Relaxed point defects in ZnAsSr2CaGaO4 (P21/m)

Each is one defect in a periodic cell, named by the atoms that it adds and removes. Nearby atoms may have rearranged, and its site needn't be the most stable one. Unless it was free, the lattice is the bulk crystal's, which may come from another functional.

Zn in place of one Ga atom (As10Ca10Ga9O40Sr20Zn11, charge -1), loosely relaxed in r2SCAN:
100
Lattice="-3.8828 -7.7311 -0.0139 7.7657 -3.8655 0.0278 -0.0341 -3.8655 20.9814" pbc="T T T"
As -2.914 -6.767 1.55
As 0.967 -6.762 1.557
As 4.844 -6.769 1.569
As 0.965 -2.904 1.561
As 4.847 -2.905 1.574
Sr -0.979 -8.689 3.283
Sr 2.896 -8.711 3.299
Sr -0.996 -4.83 3.284
Sr 2.901 -4.835 3.269
Sr 6.795 -4.841 3.313
O -2.909 -8.792 4.827
O -0.902 -6.749 4.848
O 2.802 -10.652 4.865
O 0.954 -8.7 4.905
O 4.818 -8.609 4.857
O 2.86 -6.749 4.893
O 4.819 -4.864 4.879
O 0.97 -4.805 4.865
O -0.991 -2.902 4.92
O 2.924 -2.919 4.891
Ga 0.939 -10.638 5.249
Zn 4.835 -10.635 5.219
Ga 0.959 -6.761 5.247
Ga 0.958 -2.916 5.248
Ga 4.827 -6.753 5.266
Sr -1.02 -8.662 6.834
Sr -1.033 -4.865 6.836
Sr 2.928 -8.743 6.851
Sr 2.896 -4.834 6.877
Sr 6.824 -4.8 6.866
O 0.922 -10.659 7.134
O 4.782 -6.762 7.15
O 0.93 -6.738 7.132
O 0.958 -2.91 7.133
O 4.804 -10.634 7.209
O -1.22 -8.713 9.347
O 2.659 -12.564 9.364
Ca 1.126 -10.623 9.367
Ca 5.035 -10.628 9.398
O 2.634 -8.709 9.36
Ca 1.145 -6.783 9.364
Ca 5.046 -6.746 9.376
O -1.227 -4.813 9.35
O 2.651 -4.844 9.364
Ca 1.146 -2.911 9.365
Ca 2.699 -12.568 11.623
Ca -1.161 -8.706 11.604
Ca 2.704 -8.697 11.619
Ca -1.173 -4.835 11.607
Ca 2.718 -4.835 11.618
O 1.209 -10.631 11.664
O 5.091 -10.634 11.692
O 1.21 -6.76 11.662
O 5.078 -6.764 11.674
O 1.204 -2.899 11.661
O 2.921 -12.566 13.887
O -0.964 -8.703 13.872
O 2.918 -8.697 13.885
O -0.963 -4.83 13.872
O 2.919 -4.835 13.885
Sr -2.928 -10.634 14.107
Sr 0.955 -10.632 14.12
Sr 4.839 -10.631 14.14
Sr 0.951 -6.768 14.12
Sr 4.839 -6.765 14.133
Ga 2.899 -12.563 15.769
Ga -0.985 -8.701 15.754
Ga 2.899 -8.698 15.766
Ga -0.983 -4.831 15.754
Ga 2.898 -4.835 15.766
O 0.956 -12.564 16.092
O 4.84 -12.565 16.108
O -0.988 -10.633 16.103
O 2.894 -10.631 16.116
O 0.957 -8.699 16.091
O 4.84 -8.698 16.105
O -0.989 -6.766 16.1
O 2.894 -6.766 16.115
O 6.778 -6.765 16.132
O 0.957 -4.834 16.093
Sr -2.933 -10.632 17.725
Sr 0.948 -10.632 17.739
Sr 0.948 -6.766 17.737
Sr 4.831 -10.631 17.753
Sr 4.831 -6.765 17.753
As -0.999 -12.565 19.367
As 2.884 -12.567 19.375
As -0.999 -8.696 19.361
As 2.88 -8.699 19.369
As 6.767 -8.694 19.392
Zn 2.881 -14.495 20.988
Zn 0.938 -12.565 20.971
Zn 4.822 -12.569 20.98
Zn -1.005 -10.63 20.967
Zn 2.874 -10.633 20.973
Zn 0.938 -8.693 20.963
Zn 4.813 -8.702 20.976
Zn -1.004 -6.762 20.969
Zn 2.879 -6.77 20.982
Zn 0.936 -4.833 20.973

Ga in place of one O atom (As10Ca10Ga11O39Sr20Zn10, charge +1), loosely relaxed in r2SCAN:
100
Lattice="-3.8828 -7.7311 -0.0139 7.7657 -3.8655 0.0278 -0.0341 -3.8655 20.9814" pbc="T T T"
Zn 2.893 -10.629 0.022
Zn 0.956 -8.705 0.005
Zn 4.846 -8.702 0.016
Zn -0.984 -2.897 0.007
Zn 2.893 -2.906 0.011
Zn 0.964 -0.973 0.01
As -2.939 -6.769 1.581
As 0.933 -6.767 1.58
As 4.814 -6.773 1.601
As 0.945 -2.912 1.592
As 4.817 -2.911 1.608
Sr -1.027 -8.711 3.239
Sr 2.842 -8.697 3.213
Sr 2.85 -4.852 3.243
Sr 6.746 -4.862 3.229
Sr -1.019 -4.84 3.239
O 2.832 -10.644 4.826
O -2.983 -8.73 4.863
O 0.894 -8.69 4.894
O 4.772 -8.711 4.867
O -1.046 -6.766 4.904
O 2.832 -6.78 4.931
O 6.731 -6.794 4.93
O 4.792 -4.871 4.866
O 0.906 -4.849 4.894
O 2.838 -2.919 4.904
Ga 0.894 -10.654 5.181
Ga 4.77 -10.652 5.18
Ga 4.788 -6.798 5.231
Ga 0.881 -6.752 5.267
Ga 0.896 -2.931 5.259
Sr 2.77 -8.687 6.744
Sr 2.864 -4.858 6.827
Sr 6.695 -4.871 6.79
Sr -1.027 -8.693 6.856
Sr -1.122 -4.904 6.92
O 0.91 -10.661 7.05
O 4.736 -10.649 7.056
O 4.791 -6.797 7.133
O 0.87 -6.757 7.18
O 0.878 -2.955 7.156
Ca 4.08 -10.495 9.113
O 2.627 -12.396 9.282
Ca 0.861 -10.701 9.313
O 2.559 -8.861 9.288
Ca 1.364 -2.896 9.348
O -0.893 -9.062 9.365
Ca 4.868 -6.574 9.375
O 2.95 -4.761 9.366
Ca 1.137 -7.01 9.52
O 6.023 -8.906 9.626
Ga -1.614 -6.57 10.913
Ca 2.886 -12.49 11.61
O 0.87 -2.704 11.602
O 0.976 -10.605 11.689
Ca -0.931 -9.223 11.676
Ca 2.734 -8.848 11.654
O 1.874 -6.834 11.65
O 5.175 -6.431 11.672
Ca 3.218 -5.051 11.673
Ca -0.885 -4.094 11.686
O -0.959 -4.736 13.83
O 2.972 -12.489 13.905
O 2.973 -8.789 13.901
O -0.95 -8.727 13.874
O 2.935 -4.764 13.901
Sr 1.003 -6.728 13.96
Sr 1.01 -10.658 14.219
Sr -2.873 -10.573 14.206
Sr 4.891 -10.623 14.233
Sr 4.844 -6.741 14.209
Ga -0.95 -4.809 15.731
Ga 2.927 -12.542 15.79
Ga -0.933 -8.681 15.764
Ga 2.917 -8.695 15.777
Ga 2.906 -4.816 15.783
O 0.975 -12.561 16.103
O -0.968 -10.616 16.14
O -2.887 -8.677 16.094
O 0.984 -8.695 16.1
O 4.874 -8.685 16.106
O 2.918 -6.756 16.086
O -0.97 -6.741 16.058
O 6.804 -6.74 16.13
O 0.97 -4.804 16.088
O 2.932 -10.623 16.177
Sr 0.962 -6.751 17.712
Sr -2.92 -10.614 17.76
Sr 0.962 -10.625 17.775
Sr 4.86 -10.616 17.789
Sr 4.846 -6.762 17.773
As -1.005 -12.567 19.394
As 2.88 -12.562 19.413
As -0.997 -8.687 19.396
As 2.881 -8.693 19.401
As 6.768 -8.694 19.43
Zn -1.027 -10.632 20.973
Zn 2.855 -10.629 20.988
Zn 0.929 -8.695 20.979
Zn 4.806 -8.705 20.994

Ga in place of one O atom (As10Ca10Ga11O39Sr20Zn10, charge +3), loosely relaxed in r2SCAN:
100
Lattice="-3.8828 -7.7311 -0.0139 7.7657 -3.8655 0.0278 -0.0341 -3.8655 20.9814" pbc="T T T"
Zn 2.903 -10.632 0.011
Zn 0.958 -8.687 0.013
Zn 2.898 -6.76 0.013
Zn 2.905 -2.903 0.011
As -2.924 -6.755 1.568
As 0.952 -6.742 1.589
As 4.843 -6.744 1.594
As 0.953 -2.882 1.577
As 4.842 -2.892 1.6
Sr -0.991 -8.683 3.172
Sr 2.903 -8.673 3.162
Sr -0.985 -4.794 3.184
Sr 2.902 -4.799 3.186
Sr 6.781 -4.809 3.24
O 0.953 -8.664 4.825
O 2.891 -10.592 4.891
O -2.927 -8.669 4.887
O 4.838 -8.661 4.877
O -0.993 -6.73 4.863
O 2.91 -6.731 4.873
O 0.953 -4.792 4.881
O 4.837 -4.8 4.915
O -0.979 -2.876 4.918
O 2.888 -2.866 4.902
Ga 0.955 -6.729 5.127
Ga 0.95 -10.595 5.185
Ga 4.828 -10.599 5.182
Ga 4.856 -6.735 5.219
Ga 0.95 -2.859 5.226
Sr -0.969 -8.615 6.723
Sr 2.887 -8.641 6.668
Sr 2.9 -4.798 6.71
Sr -1 -4.841 6.766
Sr 6.77 -4.793 6.87
O 0.946 -6.763 7.024
O 4.838 -10.568 7.084
O 0.913 -10.53 7.09
O 4.842 -6.752 7.141
O 0.97 -2.881 7.155
Ca 4.498 -10.396 9.215
Ca 1.099 -6.716 9.186
Ca 1.144 -10.412 9.301
Ca 4.392 -6.666 9.326
O 2.751 -4.971 9.349
Ca 1.457 -2.908 9.316
O 2.87 -12.001 9.404
O 2.899 -8.593 9.38
O -0.99 -5.561 9.645
O -0.772 -8.734 9.665
Ga -1.026 -7.031 10.937
O 4.957 -6.605 11.549
Ca 2.442 -12.445 11.609
O 0.919 -6.876 11.561
Ca -0.969 -4.248 11.648
O 1.118 -3.243 11.578
O 1.098 -10.542 11.69
Ca 2.467 -8.626 11.696
Ca 2.578 -5.109 11.687
Ca -0.946 -9.573 11.874
O -1.03 -4.787 13.84
O 2.92 -12.561 13.853
O -0.993 -8.825 13.938
O 2.886 -8.693 13.876
O 2.869 -4.845 13.883
Sr 0.837 -6.799 14.245
Sr 4.774 -6.778 14.214
Sr -2.971 -10.667 14.274
Sr 0.981 -10.674 14.323
Sr 4.864 -10.682 14.26
Ga 2.881 -12.59 15.78
Ga -1.011 -8.756 15.837
Ga 2.876 -8.703 15.792
Ga 6.734 -8.698 15.794
Ga 2.861 -4.86 15.797
O 0.94 -12.587 16.073
O 4.813 -12.587 16.127
O 2.889 -10.647 16.095
O 0.934 -8.718 16.116
O 4.81 -8.716 16.1
O -1.028 -6.787 16.058
O 2.86 -6.777 16.116
O 6.753 -6.776 16.127
O 0.905 -4.858 16.076
O -1.017 -10.682 16.167
Sr -2.966 -10.653 17.809
Sr 0.938 -10.655 17.817
Sr 4.805 -10.643 17.816
Sr 0.924 -6.772 17.798
Sr 4.809 -6.774 17.804
As -1.011 -12.572 19.398
As 2.866 -12.567 19.414
As -1.018 -8.7 19.382
As 2.865 -8.703 19.402
As 6.746 -8.701 19.412
Zn 4.807 -12.554 20.996
Zn -1.017 -10.628 20.973
Zn 0.92 -8.683 20.976
Zn 4.803 -8.69 20.988
Zn -1.017 -6.758 20.973
Zn 0.92 -4.827 20.977

Ga in place of one O atom (As10Ca10Ga11O39Sr20Zn10, charge -1), relaxed in r2SCAN:
100
Lattice="-3.8828 -7.7311 -0.0139 7.7657 -3.8655 0.0278 -0.0341 -3.8655 20.9814" pbc="T T T"
Zn 2.912 -10.632 0.016
Zn 0.962 -8.702 0.011
Zn 4.843 -8.701 0.023
Zn -0.978 -6.767 0.001
Zn 2.908 -6.771 0.022
Zn 0.96 -4.83 0.007
Zn 4.844 -4.843 0.023
Zn -0.973 -2.897 0.014
Zn 2.912 -2.908 0.025
Zn 0.963 -0.974 0.012
As -2.918 -6.77 1.579
As 0.964 -6.766 1.59
As 4.851 -6.772 1.613
As 0.967 -2.905 1.6
As 4.858 -2.908 1.61
Sr -0.972 -8.704 3.212
Sr -0.971 -4.84 3.23
Sr 2.914 -4.845 3.231
Sr 2.919 -8.704 3.254
Sr 6.8 -4.842 3.274
O -2.901 -8.703 4.829
O 0.97 -8.708 4.816
O -0.971 -6.776 4.831
O 0.972 -4.836 4.831
O 2.913 -2.912 4.841
O 2.926 -10.644 4.877
O 4.858 -8.712 4.851
O 2.909 -6.769 4.864
O 4.852 -4.85 4.863
O -0.976 -2.907 4.86
Ga 0.988 -10.641 5.177
Ga -2.901 -6.768 5.205
Ga 0.962 -6.776 5.205
Ga 4.849 -6.793 5.233
Ga 0.963 -2.899 5.194
Sr -0.929 -8.775 6.791
Sr 2.917 -4.844 6.791
Sr 2.875 -8.682 6.927
Sr -0.919 -4.804 6.853
Sr 6.765 -4.826 6.932
O 0.94 -10.624 7.04
O 4.886 -10.642 7.111
O 0.942 -6.767 7.069
O 4.821 -6.802 7.11
O 0.969 -2.92 7.066
O -1.122 -8.95 9.249
Ca -2.32 -6.898 9.2
O 2.367 -12.509 9.263
Ca 1.013 -10.516 9.318
O 2.419 -8.586 9.281
O -0.642 -4.95 9.279
O 2.848 -4.891 9.271
Ca 1.191 -3.146 9.326
Ca 1.1 -6.65 9.43
Ca 4.699 -6.444 9.384
Ca -0.919 -4.414 11.541
Ca 2.569 -12.39 11.56
O 0.85 -10.631 11.644
Ca -1.066 -9.156 11.605
Ca 2.682 -8.642 11.558
O 5.036 -6.497 11.638
O 1.201 -3.185 11.629
Ga 5.013 -10.564 11.675
O 1.532 -6.676 11.668
Ca 2.925 -4.876 11.662
O 2.825 -12.567 13.929
O -0.925 -8.831 13.904
O 2.799 -8.691 13.919
O 2.927 -4.816 13.94
O -0.919 -4.657 13.874
Sr 0.856 -6.739 13.955
Sr -2.928 -10.61 14.103
Sr 4.794 -6.778 14.068
Sr 0.944 -10.639 14.151
Sr 4.75 -10.644 14.355
Ga 2.835 -12.591 15.798
Ga -0.983 -8.719 15.766
Ga 2.829 -8.656 15.781
Ga 6.774 -8.658 15.764
Ga 2.869 -4.84 15.796
O 4.818 -12.551 16.132
O 4.81 -8.697 16.108
O -1.032 -6.751 16.069
O 0.929 -4.818 16.141
O 0.922 -12.566 16.185
O -1.011 -10.64 16.192
O 2.876 -10.626 16.17
O 0.918 -8.702 16.203
O 2.865 -6.76 16.192
O 6.757 -6.755 16.236
Sr -2.948 -10.622 17.744
Sr 0.906 -6.748 17.724
Sr 0.93 -10.637 17.773
Sr 4.812 -10.621 17.777
Sr 4.803 -6.778 17.766
As -1.015 -12.572 19.414
As 2.872 -12.565 19.422
As -1.015 -8.688 19.41
As 2.869 -8.698 19.424
As 6.754 -8.702 19.437

Ga in place of one O atom (As10Ca10Ga11O39Sr20Zn10, charge +2, atomic moments summing to 0.4 μB), loosely relaxed in r2SCAN:
100
Lattice="-3.8828 -7.7311 -0.0139 7.7657 -3.8655 0.0278 -0.0341 -3.8655 20.9814" pbc="T T T"
Zn 2.894 -10.63 0.018
Zn 0.956 -8.689 0.01
Zn 4.841 -8.692 0.017
Zn 2.893 -6.761 0.016
Zn -0.985 -2.895 0.002
Zn 2.894 -2.902 0.015
Zn 0.957 -0.965 0.005
As -2.934 -6.753 1.575
As 4.833 -6.756 1.604
As 0.939 -6.748 1.589
As 0.945 -2.89 1.592
As 4.826 -2.89 1.606
Sr -1.018 -8.677 3.209
Sr 2.876 -8.673 3.192
Sr -1.005 -4.814 3.224
Sr 2.881 -4.815 3.204
Sr 6.76 -4.817 3.223
O 0.922 -8.657 4.847
O 2.856 -10.602 4.873
O -2.962 -8.676 4.892
O 4.808 -8.679 4.89
O -1.024 -6.74 4.93
O 2.886 -6.739 4.894
O 6.756 -6.749 4.924
O 0.931 -4.811 4.884
O 4.816 -4.816 4.903
O 2.853 -2.873 4.892
Ga 0.915 -10.592 5.18
Ga 4.791 -10.603 5.206
Ga 4.828 -6.762 5.235
Ga 0.929 -6.732 5.191
Ga 0.914 -2.882 5.234
Sr 2.821 -8.632 6.73
Sr 2.88 -4.786 6.719
Sr -1.014 -8.629 6.816
Sr 6.723 -4.82 6.762
Sr -1.024 -4.895 6.878
O 0.878 -10.56 7.067
O 4.749 -10.6 7.103
O 0.96 -6.747 7.09
O 0.907 -2.911 7.149
O 4.834 -6.755 7.152
Ca 4.118 -10.526 9.165
O 2.568 -12.272 9.314
Ca 0.892 -10.481 9.305
O 2.648 -8.796 9.31
Ca 1.277 -6.719 9.33
Ca 4.766 -6.23 9.328
O 2.901 -4.789 9.314
Ca 1.362 -2.936 9.337
O -1.021 -8.854 9.517
O -0.903 -5.548 9.553
Ga -1.305 -7.038 10.699
O 1.515 -6.745 11.628
O 5.12 -6.57 11.572
Ca -0.895 -4.31 11.638
O 1.123 -3.164 11.615
Ca 2.551 -12.406 11.666
O 1.006 -10.627 11.69
Ca 2.61 -8.673 11.658
Ca 2.86 -4.97 11.701
Ca -0.962 -9.463 11.839
O -1.002 -4.81 13.828
O 2.937 -12.545 13.894
O -0.995 -8.795 13.922
O 2.925 -8.734 13.888
O 2.942 -4.801 13.921
Sr 0.928 -6.78 14.113
Sr 4.867 -10.661 14.234
Sr 4.816 -6.773 14.195
Sr -2.937 -10.654 14.254
Sr 0.99 -10.664 14.297
Ga -1.001 -4.844 15.747
Ga 2.903 -12.578 15.802
Ga -0.985 -8.728 15.812
Ga 2.898 -8.701 15.784
Ga 2.893 -4.849 15.807
O 0.967 -12.578 16.115
O 4.835 -12.578 16.141
O 2.904 -10.639 16.132
O 0.954 -8.714 16.107
O 4.839 -8.71 16.103
O -1.006 -6.779 16.06
O 2.892 -6.774 16.116
O 6.775 -6.78 16.121
O 0.935 -4.846 16.07
O -0.995 -10.658 16.175
Sr -2.949 -10.649 17.788
Sr 0.949 -10.644 17.808
Sr 4.824 -10.633 17.798
Sr 0.936 -6.769 17.75
Sr 4.829 -6.778 17.79
As -1.012 -12.574 19.399
As 2.872 -12.567 19.419
As -1.014 -8.694 19.391
As 2.87 -8.698 19.41
As 6.754 -8.701 19.427
Zn -1.025 -10.631 20.973
Zn 0.916 -8.685 20.982
Zn 4.802 -8.694 20.996

Ga in place of one As atom (As9Ca10Ga11O40Sr20Zn10, charge -2), relaxed in r2SCAN:
100
Lattice="-3.8828 -7.7311 -0.0139 7.7657 -3.8655 0.0278 -0.0341 -3.8655 20.9814" pbc="T T T"
Zn 3.013 -10.62 0.15
Zn -1.063 -6.783 0.136
Zn 4.875 -8.784 0.165
Zn 0.954 -0.885 0.151
As 1.016 -6.794 1.554
As 4.877 -6.698 1.575
As 0.938 -2.97 1.564
As 4.805 -2.878 1.567
Ga -2.914 -6.767 1.741
Sr -0.982 -8.707 3.2
Sr 2.906 -8.697 3.215
Sr -0.981 -4.836 3.203
Sr 2.903 -4.834 3.212
Sr 6.787 -4.834 3.23
O 2.863 -10.635 4.928
O -2.922 -8.736 4.888
O 0.958 -8.701 4.889
O 4.836 -8.666 4.917
O -0.955 -6.767 4.909
O 2.892 -6.76 4.902
O 0.962 -4.835 4.876
O 4.834 -4.835 4.888
O -0.988 -2.902 4.909
O 2.897 -2.911 4.903
Ga -2.929 -6.769 5.071
Ga 0.941 -10.631 5.224
Ga 0.964 -6.77 5.221
Ga 4.837 -6.752 5.236
Ga 0.953 -2.918 5.223
Sr -1.005 -8.679 6.807
Sr 2.915 -8.718 6.818
Sr -1.008 -4.855 6.809
Sr 2.897 -4.835 6.848
Sr 6.802 -4.818 6.83
O 0.914 -10.641 7.12
O 4.823 -10.634 7.061
O 0.953 -6.763 7.117
O 4.806 -6.744 7.133
O 0.942 -2.923 7.12
O 2.685 -12.553 9.344
Ca 5.011 -10.627 9.342
O -1.251 -8.691 9.327
O 2.659 -8.727 9.344
O -1.262 -4.83 9.328
Ca 1.155 -10.643 9.359
Ca 1.158 -6.782 9.357
Ca 5.047 -6.747 9.37
O 2.654 -4.843 9.354
Ca 1.153 -2.893 9.359
Ca 2.714 -12.564 11.631
Ca -1.186 -8.685 11.609
Ca 2.704 -8.717 11.629
O 1.206 -6.77 11.646
Ca -1.197 -4.843 11.61
Ca 2.704 -4.83 11.63
O 1.204 -2.887 11.65
O 1.21 -10.638 11.65
O 5.06 -10.631 11.652
O 5.094 -6.762 11.661
O 2.926 -12.564 13.885
O -0.97 -8.703 13.868
O 2.921 -8.699 13.878
O -0.97 -4.831 13.868
O 2.912 -4.834 13.883
Sr -2.929 -10.633 14.145
Sr 0.953 -10.633 14.152
Sr 4.838 -10.631 14.171
Sr 0.951 -6.768 14.152
Sr 4.842 -6.763 14.166
Ga 2.9 -12.561 15.786
Ga -0.984 -8.702 15.77
Ga 2.9 -8.698 15.775
Ga -0.987 -4.832 15.772
Ga 2.896 -4.837 15.783
O 0.956 -12.564 16.069
O 4.841 -12.565 16.098
O -0.989 -10.635 16.096
O 2.895 -10.629 16.103
O 0.96 -8.7 16.075
O 4.836 -8.698 16.095
O -0.989 -6.768 16.081
O 2.894 -6.768 16.103
O 6.777 -6.765 16.124
O 0.954 -4.834 16.081
Sr -2.933 -10.633 17.783
Sr 0.943 -10.638 17.779
Sr 4.836 -10.639 17.796
Sr 0.945 -6.762 17.78
Sr 4.836 -6.76 17.794
As -1.018 -12.562 19.369
As 2.903 -12.572 19.378
As -1.006 -8.716 19.359
As 2.882 -8.702 19.383
As 6.777 -8.682 19.383
Zn 0.937 -12.568 20.915
Zn 0.914 -8.753 20.948
Zn -1.003 -6.763 20.913
Zn 2.929 -10.654 20.965
Zn 4.842 -8.648 20.955
Zn 2.828 -6.754 20.968

Ga in place of one As atom (As9Ca10Ga11O40Sr20Zn10, charge -1, atomic moments summing to 0.6 μB), loosely relaxed in r2SCAN:
100
Lattice="-3.8828 -7.7311 -0.0139 7.7657 -3.8655 0.0278 -0.0341 -3.8655 20.9814" pbc="T T T"
Zn 0.969 -0.883 0.041
Zn 2.997 -10.62 0.147
Zn 4.86 -8.795 0.054
Zn -1.048 -6.785 0.13
As 0.942 -2.897 1.55
As 1.035 -6.767 1.562
As 4.877 -6.779 1.566
As 4.788 -2.903 1.574
Ga -2.913 -6.769 1.728
Sr -0.97 -8.691 3.233
Sr 2.892 -8.71 3.246
Sr -0.969 -4.847 3.238
Sr 2.904 -4.836 3.237
Sr 6.775 -4.823 3.262
O 2.865 -10.636 4.934
O -2.922 -8.728 4.885
O 0.958 -8.7 4.897
O 4.835 -8.672 4.914
O -0.958 -6.765 4.917
O 2.891 -6.764 4.9
O 0.965 -4.832 4.876
O 4.832 -4.837 4.887
O -0.987 -2.901 4.903
O 2.898 -2.906 4.898
Ga -2.929 -6.767 5.113
Ga 0.94 -10.633 5.24
Ga 0.963 -6.767 5.239
Ga 4.835 -6.755 5.249
Ga 0.955 -2.913 5.236
Sr -1.003 -8.681 6.836
Sr 2.913 -8.718 6.846
Sr -1.006 -4.849 6.836
Sr 2.897 -4.834 6.873
Sr 6.801 -4.821 6.857
O 0.912 -10.646 7.125
O 4.822 -10.633 7.079
O 0.951 -6.759 7.125
O 4.803 -6.747 7.135
O 0.942 -2.918 7.121
O 2.682 -12.559 9.346
O -1.25 -8.684 9.331
O 2.652 -8.729 9.342
O -1.265 -4.83 9.327
Ca 1.154 -10.647 9.362
Ca 4.998 -10.624 9.36
Ca 1.161 -6.78 9.365
Ca 5.038 -6.754 9.376
O 2.656 -4.84 9.356
Ca 1.152 -2.885 9.362
Ca 2.722 -12.557 11.629
O 1.211 -10.635 11.646
Ca -1.19 -8.686 11.607
Ca 2.717 -8.72 11.622
O 1.203 -6.778 11.645
Ca -1.197 -4.842 11.602
Ca 2.706 -4.836 11.627
O 1.204 -2.889 11.645
O 5.061 -10.629 11.659
O 5.102 -6.759 11.66
O 2.928 -12.563 13.885
O -0.969 -8.698 13.867
O 2.921 -8.7 13.877
O -0.97 -4.835 13.864
O 2.909 -4.834 13.882
Sr -2.929 -10.63 14.115
Sr 0.952 -10.636 14.126
Sr 4.836 -10.634 14.148
Sr 0.952 -6.768 14.126
Sr 4.839 -6.76 14.139
Ga 2.9 -12.562 15.774
Ga -0.986 -8.7 15.759
Ga 2.899 -8.698 15.765
Ga -0.987 -4.833 15.755
Ga 2.895 -4.836 15.771
O 0.956 -12.564 16.075
O 4.84 -12.565 16.107
O -0.99 -10.633 16.096
O 2.895 -10.63 16.11
O 0.958 -8.7 16.078
O 4.837 -8.698 16.096
O -0.989 -6.767 16.093
O 2.894 -6.767 16.11
O 6.778 -6.766 16.123
O 0.953 -4.834 16.087
Sr -2.934 -10.633 17.752
Sr 0.942 -10.637 17.756
Sr 4.834 -10.636 17.774
Sr 0.948 -6.764 17.757
Sr 4.837 -6.761 17.771
As -0.999 -12.566 19.37
As 2.887 -12.568 19.385
As -0.995 -8.716 19.369
As 2.883 -8.705 19.384
As 6.766 -8.685 19.395
Zn 0.939 -12.566 20.945
Zn 0.923 -8.735 20.948
Zn -1.004 -6.765 20.921
Zn 2.923 -10.648 20.97
Zn 4.835 -8.668 20.962
Zn 2.838 -6.76 20.961

Ga in place of one Sr atom (As10Ca10Ga11O40Sr19Zn10, charge +1), loosely relaxed in r2SCAN:
100
Lattice="-3.8828 -7.7311 -0.0139 7.7657 -3.8655 0.0278 -0.0341 -3.8655 20.9814" pbc="T T T"
Zn 2.913 -6.762 0.031
Zn -0.98 -2.897 0.013
As -2.939 -6.772 1.506
As 4.873 -2.896 1.54
As 0.969 -6.777 1.588
As 4.845 -6.764 1.609
As 0.958 -2.881 1.585
Sr -0.983 -8.697 3.253
Sr 2.9 -8.702 3.277
Sr -0.98 -4.832 3.256
Sr 2.896 -4.831 3.27
Sr 6.783 -4.825 3.29
O 2.893 -10.629 4.903
O -2.928 -8.694 4.864
O 0.953 -8.7 4.878
O 4.839 -8.698 4.882
O -0.991 -6.764 4.874
O 2.893 -6.765 4.897
O 0.954 -4.832 4.869
O 4.835 -4.828 4.882
O -0.99 -2.897 4.878
O 2.893 -2.899 4.889
Ga 0.95 -10.628 5.247
Ga 0.95 -6.766 5.238
Ga 4.836 -6.762 5.249
Ga 0.951 -2.898 5.236
Ga 4.836 -10.63 5.26
Sr -0.988 -8.699 6.867
Sr 2.896 -8.695 6.886
Sr -0.985 -4.827 6.866
Sr 2.893 -4.833 6.881
Sr 6.778 -4.83 6.899
O 0.926 -10.633 7.122
O 4.82 -10.625 7.135
O 0.928 -6.763 7.117
O 4.816 -6.764 7.128
O 0.932 -2.9 7.116
O -1.233 -8.703 9.343
O -1.23 -4.828 9.343
O 2.634 -12.566 9.359
Ca 1.139 -10.623 9.375
Ca 5.023 -10.629 9.385
O 2.639 -8.695 9.359
Ca 1.145 -6.757 9.374
Ca 5.017 -6.762 9.388
O 2.648 -4.832 9.357
Ca 1.135 -2.903 9.374
Ca 2.714 -12.55 11.62
Ca -1.178 -8.71 11.604
Ca 2.717 -8.694 11.621
Ca -1.162 -4.821 11.606
Ca 2.714 -4.845 11.619
O 1.189 -10.62 11.671
O 5.099 -10.623 11.659
O 1.206 -6.771 11.671
O 5.091 -6.743 11.684
O 1.196 -2.914 11.668
O 2.935 -12.54 13.912
O -1 -8.686 13.893
O 2.942 -8.705 13.909
O -0.985 -4.845 13.899
O 2.915 -4.832 13.901
Sr -2.935 -10.644 14.093
Sr 0.932 -10.627 14.112
Sr 4.833 -10.627 14.06
Sr 0.962 -6.763 14.111
Sr 4.837 -6.747 14.124
Ga 2.885 -12.555 15.791
Ga -0.993 -8.706 15.77
Ga 2.896 -8.685 15.786
Ga -0.973 -4.828 15.778
Ga 2.895 -4.832 15.784
O 0.961 -12.514 16.113
O -1.039 -10.62 16.119
O 0.952 -8.697 16.091
O 2.936 -6.772 16.139
O 6.775 -6.76 16.142
O 0.948 -4.874 16.116
O 4.824 -12.448 16.22
O 2.996 -10.611 16.209
O 4.85 -8.801 16.21
O -1.091 -6.777 16.185
Ga 4.836 -10.621 17.257
Sr -2.935 -10.607 17.757
Sr 0.959 -10.611 17.767
Sr 0.93 -6.779 17.767
Sr 4.828 -6.783 17.783
As 2.947 -12.495 19.334
As 6.69 -8.767 19.334
As -0.997 -12.561 19.387
As -1.006 -8.672 19.397
As 2.89 -8.721 19.404
Zn 2.878 -14.496 20.917
Zn 0.965 -12.547 20.946
Zn 0.905 -4.85 20.933
Zn 4.822 -12.544 20.968
Zn -0.988 -10.613 20.974
Zn 0.939 -8.692 20.964
Zn 4.809 -8.716 20.967
Zn 2.864 -6.776 20.988
